Relaxed structures: Pm-3m Ba3SnO(110) on Fm-3m La(100)

2 cells of Ba3SnO(110) on 6 of La(100), with [1-10] along [011]; the film is strained by +2.5% and −3.4% in the plane and +0.3% along its normal. The learned potential PET-MAD placed the film on the substrate, for up to three pairs of terminations. DFT then relaxed up to 6 Å on each side of the interface, with the rest of the substrate held and the rest of the film rigid, and the same atoms of each slab alone.

The interface (18 Ba, 30 La, 6 O and 6 Sn atoms), relaxed in r2SCAN+rVV10:
60
Lattice="7.4313 0 0 0 11.1469 0 0 0 35.84" pbc="T T F"
La 0.004 3.695 6.665
La 3.72 3.695 6.665
La 0.004 7.411 6.665
La 3.72 7.411 6.665
La 0.004 11.126 6.665
La 3.72 11.126 6.665
La 1.865 1.846 9.013
La 5.58 1.846 9.013
La 1.865 5.562 9.013
La 5.58 5.562 9.013
La 1.865 9.277 9.013
La 5.58 9.277 9.013
La 0 0 11.731
La 3.716 0 11.731
La 0 3.716 11.731
La 3.716 3.716 11.731
La 0 7.431 11.731
La 3.716 7.431 11.731
La 1.47 5.597 13.933
La 5.462 5.593 14.137
La 5.797 2.174 14.488
La 5.741 9.117 14.467
La 1.767 9.006 14.614
La 1.845 2.425 14.713
La 3.667 0.004 16.104
La 3.51 6.144 16.419
La 0.233 6.015 16.809
La 0.218 0.118 16.934
Ba 5.244 3.255 18.115
Ba 5.332 8.506 18.339
La 1.537 2.967 18.816
La 1.594 8.725 18.886
O 3.325 3.042 20.221
Sn 7.248 5.844 20.295
O 3.379 8.688 20.344
Ba 3.658 0.301 20.438
Sn 7.33 0.305 20.399
Ba 3.44 5.855 20.499
Ba 5.555 3.101 22.079
Ba 5.542 8.621 22.14
Ba 1.793 3.055 22.564
Ba 1.806 8.694 22.58
Sn 3.506 0.297 24.23
Ba 7.22 0.297 24.228
O 7.221 3.084 24.227
Sn 3.506 5.87 24.23
Ba 7.22 5.871 24.228
O 7.221 8.658 24.227
Ba 5.128 3.083 25.901
Ba 5.128 8.657 25.901
Ba 1.468 3.083 26.398
Ba 1.468 8.656 26.398
Sn 7.044 0.296 27.921
Sn 7.044 5.869 27.921
O 3.753 3.081 28.079
O 3.753 8.654 28.079
Ba 3.326 0.299 28.166
Ba 3.326 5.873 28.166
Ba 5.755 3.084 29.561
Ba 5.755 8.657 29.561

The strained slab of Pm-3m Ba3SnO(110) alone (18 Ba, 6 O and 6 Sn atoms), relaxed in r2SCAN+rVV10:
30
Lattice="7.4313 0 0 0 11.1469 0 0 0 24" pbc="T T F"
Ba 6.055 3.707 6.625
Ba 6.052 9.281 6.627
Ba 3.568 0.906 8.125
O 4.055 3.727 8.132
Ba 3.568 6.476 8.125
O 4.053 9.301 8.133
Sn 7.308 0.919 8.33
Sn 7.308 6.492 8.33
Ba 1.782 3.701 9.988
Ba 1.783 9.274 9.984
Ba 5.459 3.698 10.228
Ba 5.46 9.272 10.229
Ba 0.05 0.915 12.029
Sn 3.767 0.914 12.031
O 0.05 3.702 12.027
Ba 0.05 6.489 12.029
Sn 3.767 6.488 12.031
O 0.05 9.275 12.027
Ba 5.389 3.701 13.701
Ba 5.389 9.275 13.701
Ba 1.729 3.701 14.198
Ba 1.729 9.274 14.198
Sn 7.305 0.914 15.722
Sn 7.305 6.487 15.722
O 4.014 3.699 15.879
O 4.014 9.272 15.879
Ba 3.587 0.917 15.967
Ba 3.587 6.49 15.967
Ba 6.016 3.702 17.361
Ba 6.016 9.275 17.361
